Relaxed surfaces of Pb3Cu2Si2S8 (C2)

Miller indices refer to the conventional cell with roughly a = 10.6 Å, b = 6.1 Å, c = 10.8 Å, beta = 103.5°. A slab's termination, or an adsorbate's site, needn't be the most stable one. Unless it was free, the lattice is the bulk crystal's, which may come from another functional.

A (20-1) slab (4 Cu, 6 Pb, 16 S and 4 Si atoms), relaxed in r2SCAN+rVV10:
30
Lattice="6.0855 0 0 3.0428 10.9157 0 0 0 24.5209" pbc="T T F"
S 1.266 0.188 7.428
Cu 4.228 9.107 8.134
Pb 3.981 3.899 8.229
S 1.081 3.443 8.389
S 4.566 7.048 8.525
Si 0.606 1.416 8.989
S 4.62 1.529 9.422
Pb 6.359 10.022 9.866
S 7.629 7.064 10.193
Si 3.652 6.781 10.399
S 1.518 0.892 10.867
S 3.959 4.699 10.861
Pb 7.012 4.551 10.957
S 4.473 7.995 11.955
Cu 3.647 10.199 12.247
Cu 6.69 7.584 12.274
S 7.516 9.787 12.565
Pb 0.926 2.315 13.563
S 3.959 2.167 13.66
S 7.603 5.974 13.654
Si 3.652 0.085 14.122
S 4.586 10.718 14.328
Pb 3.317 7.76 14.654
S 4.62 5.338 15.099
Si 6.692 5.451 15.532
S 7.609 10.734 15.996
S 1.081 3.424 16.131
Pb 3.981 2.968 16.291
Cu 7.271 8.675 16.387
S 7.352 6.679 17.093

A (001) slab (4 Cu, 6 Pb, 16 S and 4 Si atoms), relaxed in r2SCAN+rVV10:
30
Lattice="6.0855 0 0 -3.0428 5.2881 0 0 0 34.0275" pbc="T T F"
Pb 3.93 2.246 7.379
S 1.196 2.848 7.382
Si 0.678 3.765 9.188
S -1.453 4.036 9.263
S 4.546 0.459 9.385
Cu 3.665 2.257 10.505
S 1.461 2.679 10.86
Pb 3.106 5.173 11.763
S 4.547 2.626 12.653
Cu 0.67 3.066 13.044
S 1.608 1.143 14.062
Si 3.715 1.449 14.212
S 1.584 4.817 14.223
S 4.053 2.498 16.057
Pb 0.957 2.544 16.261
Pb 4 0.242 17.766
S 1.01 0.288 17.971
Si 0.672 1.337 19.815
S 1.584 3.257 19.805
S 4.651 1.644 19.965
Cu 0.67 5.009 20.983
S 1.504 0.161 21.375
Pb 3.106 2.901 22.264
S 4.504 0.107 23.167
Cu 0.622 0.529 23.523
S 1.503 2.328 24.643
S -1.453 4.038 24.764
Si 0.678 4.31 24.839
Pb 0.887 0.54 26.649
S 1.196 5.226 26.646

A (100) slab (8 Cu, 12 Pb, 32 S and 8 Si atoms), relaxed in r2SCAN+rVV10 with the first 26 atoms held:
60
Lattice="10.8467 0 0 0 12.171 0 0 0 24.711" pbc="T T F"
Si 3.288 5.411 10.389
Si 3.288 11.497 10.389
Cu 10.285 5.424 10.48
Cu 10.285 11.51 10.48
S 7.239 2.018 10.631
S 7.239 8.104 10.631
S 3.222 1.434 10.713
Pb 7.029 5.122 10.728
S 3.222 7.52 10.713
Pb 7.029 11.207 10.728
S 3.75 4.514 12.256
S 3.75 10.6 12.256
Pb 1.22 3.039 12.356
Pb 1.22 9.124 12.356
S 9.537 4.514 12.455
S 9.537 10.6 12.455
S 10.064 1.434 13.998
Pb 6.258 5.122 13.983
S 10.064 7.52 13.998
Pb 6.258 11.207 13.983
S 6.048 2.018 14.08
S 6.048 8.104 14.08
Cu 3.001 5.424 14.231
Cu 3.001 11.51 14.231
Si 9.998 5.411 14.322
Si 9.998 11.497 14.322
S 8.011 1.547 7.244
Pb 10.23 0.032 7.314
S 7.857 7.604 7.295
Pb 5.388 7.937 8.573
Pb 5.176 1.927 8.76
S 8.837 4.521 8.818
S 4.857 5.042 8.947
S 8.828 10.501 8.883
S 4.86 11.187 8.947
Si 8.626 2.452 9.05
Si 8.683 8.305 9.044
S 1.48 4.672 9.549
S 1.488 10.776 9.516
S 10.471 1.454 9.623
Cu 1.593 8.57 9.638
Cu 1.577 2.496 9.665
S 10.489 7.562 9.799
S 2.797 7.562 14.912
Cu 0.863 2.496 15.046
S 2.815 1.454 15.088
Cu 0.847 8.57 15.073
S 0.96 4.672 15.162
S 0.952 10.776 15.195
Si 4.66 2.452 15.661
Si 4.603 8.305 15.667
S 8.429 5.042 15.764
S 4.458 10.501 15.828
S 8.426 11.187 15.764
S 4.45 4.521 15.893
Pb 8.111 1.927 15.951
Pb 7.898 7.937 16.138
Pb 3.056 0.032 17.397
S 5.43 7.604 17.416
S 5.276 1.547 17.467

A (001) slab (6 Cu, 9 Pb, 24 S and 6 Si atoms), relaxed in r2SCAN+rVV10 with the first 19 atoms held:
45
Lattice="6.0855 0 0 -3.0428 5.2881 0 0 0 44.5816" pbc="T T F"
S 4.067 2.497 16.037
Pb 0.964 2.543 16.263
Pb 4.007 0.244 17.764
S 1.024 0.289 17.991
Si 0.674 1.35 19.824
S 1.572 3.273 19.806
S 4.651 1.649 19.964
Cu 0.661 5.022 20.99
S 1.496 0.185 21.401
Pb 3.047 2.786 22.291
S 4.539 0.099 23.18
Cu 0.661 0.55 23.592
S -1.434 3.923 24.618
S 1.572 2.299 24.775
Si 0.674 4.222 24.757
S 1.024 5.283 26.591
Pb 0.964 0.04 26.817
Pb 0.964 3.03 28.318
S 4.067 3.075 28.545
Pb 3.932 2.231 7.369
S 1.198 2.834 7.374
Si 0.68 3.751 9.181
S -1.451 4.022 9.253
S 4.549 0.444 9.374
Cu 3.666 2.243 10.493
S 1.464 2.667 10.853
Pb 3.11 5.163 11.753
S 4.548 2.612 12.639
Cu 0.67 3.056 13.035
S 1.607 1.137 14.063
Si 3.716 1.439 14.202
S 1.583 4.807 14.214
S 1.583 0.765 30.367
Si -2.369 4.133 30.38
S 1.607 4.435 30.519
Cu 0.67 2.516 31.547
S -1.537 2.961 31.943
Pb 3.11 0.409 32.829
S 1.464 2.905 33.728
Cu 3.666 3.329 34.089
S -1.537 5.128 35.207
S 4.635 1.55 35.329
Si 0.68 1.821 35.401
S 1.198 2.738 37.208
Pb 3.932 3.341 37.213
